Relaxed surfaces of YPt4In4 (P63/mmc)

Miller indices refer to the conventional cell with roughly a = 4.5 Å, c = 19.9 Å. A slab's termination, or an adsorbate's site, needn't be the most stable one. Unless it was free, the lattice is the bulk crystal's, which may come from another functional.

A (0001) slab (8 In, 8 Pt and 2 Y atoms), relaxed in r2SCAN:
18
Lattice="4.5665 0 0 -2.2833 3.9547 0 0 0 33.6971" pbc="T T F"
In 0 2.636 7.637
Pt 2.283 1.318 8.689
In 0 0 9.549
Pt 0 2.636 10.452
Y 2.283 1.318 11.799
Pt 0 2.636 13.252
In 0 0 13.985
Pt 2.283 1.318 14.947
In 0 2.636 16.015
In 2.283 1.318 17.682
Pt 0 2.636 18.75
In 0 0 19.712
Pt 2.283 1.318 20.445
Y 0 2.636 21.898
Pt 2.283 1.318 23.245
In 0 0 24.148
Pt 0 2.636 25.008
In 2.283 1.318 26.06

A (11-20) slab (40 In, 40 Pt and 10 Y atoms), relaxed in r2SCAN:
90
Lattice="7.9094 0 0 0 20.0689 0 0 0 24.433" pbc="T T F"
In 0.04 2.753 7.517
In 0.04 7.282 7.517
In 7.869 12.787 7.517
In 7.869 17.316 7.517
In 5.242 0.875 7.571
In 5.242 9.16 7.571
In 2.668 10.909 7.571
In 2.668 19.194 7.571
Pt 5.347 3.665 7.735
Y 2.746 5.017 7.716
Pt 5.347 6.369 7.735
Pt 2.562 13.7 7.735
Y 5.163 15.052 7.716
Pt 2.562 16.403 7.735
Pt 2.642 1.862 7.831
Pt 2.642 8.173 7.831
Pt 5.267 11.896 7.831
Pt 5.267 18.207 7.831
In 4.021 2.827 9.945
Pt 1.361 3.622 9.892
Y 6.654 5.017 9.898
Pt 1.361 6.413 9.892
In 4.021 7.207 9.945
In 3.889 12.861 9.945
Pt 6.548 13.656 9.892
Y 1.255 15.052 9.898
Pt 6.548 16.447 9.892
In 3.889 17.242 9.945
In 1.322 0.822 9.959
Pt 6.66 1.892 9.98
Pt 6.66 8.142 9.98
In 1.322 9.213 9.959
In 6.588 10.856 9.959
Pt 1.249 11.927 9.98
Pt 1.249 18.177 9.98
In 6.588 19.247 9.959
In 5.298 0.841 12.217
Pt 2.681 1.889 12.217
In 0.055 2.88 12.217
Pt 5.306 3.62 12.217
Y 2.66 5.017 12.217
Pt 5.306 6.414 12.217
In 0.055 7.154 12.217
Pt 2.681 8.145 12.217
In 5.298 9.193 12.217
In 2.612 10.876 12.217
Pt 5.228 11.923 12.217
In 7.854 12.915 12.217
Pt 2.603 13.655 12.217
Y 5.249 15.052 12.217
Pt 2.603 16.449 12.217
In 7.854 17.189 12.217
Pt 5.228 18.18 12.217
In 2.612 19.228 12.217
In 1.322 0.822 14.474
Pt 6.66 1.892 14.453
In 4.021 2.827 14.488
Pt 1.361 3.622 14.541
Y 6.654 5.017 14.535
Pt 1.361 6.413 14.541
In 4.021 7.207 14.488
Pt 6.66 8.142 14.453
In 1.322 9.213 14.474
In 6.588 10.856 14.474
Pt 1.249 11.927 14.453
In 3.889 12.861 14.488
Pt 6.548 13.656 14.541
Y 1.255 15.052 14.535
Pt 6.548 16.447 14.541
In 3.889 17.242 14.488
Pt 1.249 18.177 14.453
In 6.588 19.247 14.474
Pt 2.642 1.862 16.602
Pt 2.642 8.173 16.602
Pt 5.267 11.896 16.602
Pt 5.267 18.207 16.602
Pt 5.347 3.665 16.698
Y 2.746 5.017 16.717
Pt 5.347 6.369 16.698
Pt 2.562 13.7 16.698
Y 5.163 15.052 16.717
Pt 2.562 16.403 16.698
In 5.242 0.875 16.862
In 0.04 2.753 16.916
In 0.04 7.282 16.916
In 5.242 9.16 16.862
In 2.668 10.909 16.862
In 7.869 12.787 16.916
In 7.869 17.316 16.916
In 2.668 19.194 16.862

A (10-10) slab (24 In, 24 Pt and 6 Y atoms), relaxed in r2SCAN:
54
Lattice="4.5665 0 0 0 20.0689 0 0 0 27.1642" pbc="T T F"
In 0 16.778 7.569
In 0 7.532 7.673
Pt 2.283 16.427 8.917
In 2.283 19.203 8.941
Pt 2.283 8.179 9
In 2.283 10.941 8.951
Y 2.283 4.915 9.084
Pt 2.283 13.73 9.113
Pt 2.283 1.872 9.29
In 0 0.837 10.184
Pt 0 6.361 10.225
Pt 0 18.145 10.23
Pt 0 3.589 10.253
In 0 9.192 10.332
Y 0 14.937 10.285
Pt 0 11.879 10.351
In 2.283 17.19 11.531
In 2.283 7.184 11.561
In 2.283 12.833 11.635
In 2.283 2.818 11.738
In 0 19.244 12.832
Y 0 4.992 12.903
Pt 0 8.133 12.906
Pt 0 16.44 12.85
Pt 0 1.878 13.03
In 0 10.871 12.965
Pt 0 13.629 12.968
Pt 2.283 18.191 14.134
Pt 2.283 6.44 14.196
In 2.283 9.198 14.199
In 2.283 0.825 14.332
Pt 2.283 3.629 14.314
Pt 2.283 11.936 14.258
Y 2.283 15.077 14.261
In 0 17.251 15.426
In 0 7.236 15.53
In 0 2.879 15.633
In 0 12.885 15.603
Pt 2.283 8.19 16.813
In 2.283 10.877 16.832
Pt 2.283 1.924 16.934
Y 2.283 5.132 16.879
Pt 2.283 13.708 16.939
Pt 2.283 16.48 16.911
In 2.283 19.232 16.98
Pt 0 18.196 17.874
Pt 0 6.339 18.051
Y 0 15.154 18.08
In 0 0.866 18.223
Pt 0 3.641 18.247
In 0 9.128 18.213
Pt 0 11.89 18.164
In 2.283 12.537 19.491
In 2.283 3.291 19.596

A (10-12) slab (24 In, 24 Pt and 6 Y atoms), relaxed in r2SCAN:
54
Lattice="4.5665 0 0 0 21.5713 0 0 0 28.4192" pbc="T T F"
In 0 6.998 7.781
Y 2.283 4.117 8.37
Pt 0 2.373 9.079
Pt 2.283 7.102 9.284
In 2.283 0.957 9.593
Pt 0 5.021 9.805
In 0 18.754 9.907
In 2.283 9.723 10.185
Pt 2.283 17.424 10.673
Pt 0 21.395 10.691
In 0 7.594 10.871
In 0 15.881 11.113
In 2.283 5.309 11.385
Pt 2.283 12.238 11.373
In 2.283 19.983 11.567
Y 0 2.724 11.791
Pt 0 10.089 11.83
Pt 2.283 14.815 12.169
Pt 2.283 0.984 12.522
Pt 0 5.652 12.939
Y 0 12.996 12.881
In 2.283 10.487 13.379
In 2.283 17.38 13.373
Pt 2.283 3.57 13.518
In 0 21.351 13.513
In 0 8.186 13.895
Pt 0 15.923 14.053
Pt 2.283 19.969 14.367
In 2.283 6.135 14.524
Pt 0 10.751 14.901
In 2.283 14.541 14.907
In 0 3.834 15.04
In 0 18.512 15.046
Y 2.283 1.325 15.538
Pt 2.283 8.669 15.48
Pt 0 13.337 15.897
Pt 0 21.078 16.25
Pt 2.283 4.232 16.589
Y 2.283 11.597 16.629
In 0 15.909 16.852
Pt 0 2.083 17.046
In 0 9.012 17.034
In 2.283 20.012 17.307
In 2.283 6.727 17.548
Pt 2.283 14.497 17.728
Pt 0 18.468 17.746
In 0 4.598 18.234
In 2.283 17.139 18.512
Pt 2.283 9.3 18.614
In 0 13.364 18.826
Pt 0 7.219 19.135
Pt 2.283 11.948 19.34
Y 0 10.204 20.049
In 2.283 7.323 20.639
